Relaxed crystal structures

CsTbS2 (R-3m), relaxed in r2SCAN+rVV10:
{"group": "R-3m", "cell": {"a": 4.073, "c": 24.073}, "sites": [["Cs", "3a", 0, 0, 0], ["Tb", "3b", 0, 0, 0.5], ["S", "6c", 0, 0, 0.2279]]}

TbCuS2 (P21/c), relaxed in r2SCAN+rVV10:
{"group": "P2_1/c", "cell": {"a": 6.338, "b": 6.984, "c": 6.7, "beta": 97.42}, "sites": [["Tb", "4e", 0.3072, 0.0491, 0.198], ["Cu", "4e", 0.0804, 0.6584, 0.0537], ["S", "4e", 0.0919, 0.3866, 0.2806], ["S", "4e", 0.5771, 0.2739, -0.0016]]}

CaSnS2 (R-3m), relaxed in r2SCAN+rVV10:
{"group": "R-3m", "cell": {"a": 4.055, "c": 20.175}, "sites": [["Sn", "3a", 0, 0, 0], ["Ca", "3b", 0, 0, 0.5], ["S", "6c", 0, 0, 0.2465]]}

CuBS2 (Pna21), relaxed in r2SCAN+rVV10:
{"group": "Pna2_1", "cell": {"a": 5.734, "b": 6.942, "c": 5.623}, "sites": [["Cu", "4a", 0.0848, 0.6263, 0.992], ["B", "4a", 0.0632, 0.1262, -0.0171], ["S", "4a", 0.056, 0.1015, 0.3321], ["S", "4a", 0.1096, 0.6472, 0.3865]]}

CuBS2 (P21/c), relaxed in r2SCAN+rVV10:
{"group": "P2_1/c", "cell": {"a": 6.396, "b": 5.674, "c": 7.698, "beta": 79.85}, "sites": [["Cu", "4e", 0.9324, 0.1784, 0.1584], ["B", "4e", 0.6183, 0.679, 0.2114], ["S", "4e", 0.6135, 0.3515, 0.1936], ["S", "4e", 0.8796, 0.7882, 0.1335]]}

CuBS2 (Pca21), relaxed in r2SCAN+rVV10:
{"group": "Pca2_1", "cell": {"a": 5.719, "b": 6.996, "c": 11.163}, "sites": [["B", "4a", 0.8755, 0.1244, 0], ["Cu", "4a", 0.8892, 0.6214, 0.001], ["B", "4a", 0.2374, 0.6245, 0.2506], ["Cu", "4a", 0.2337, 0.1269, 0.2542], ["S", "4a", 0.8676, 0.1503, 0.176], ["S", "4a", 0.9142, 0.5994, 0.2008], ["S", "4a", 0.2518, 0.65, 0.4241], ["S", "4a", 0.2958, 0.1016, 0.452]]}
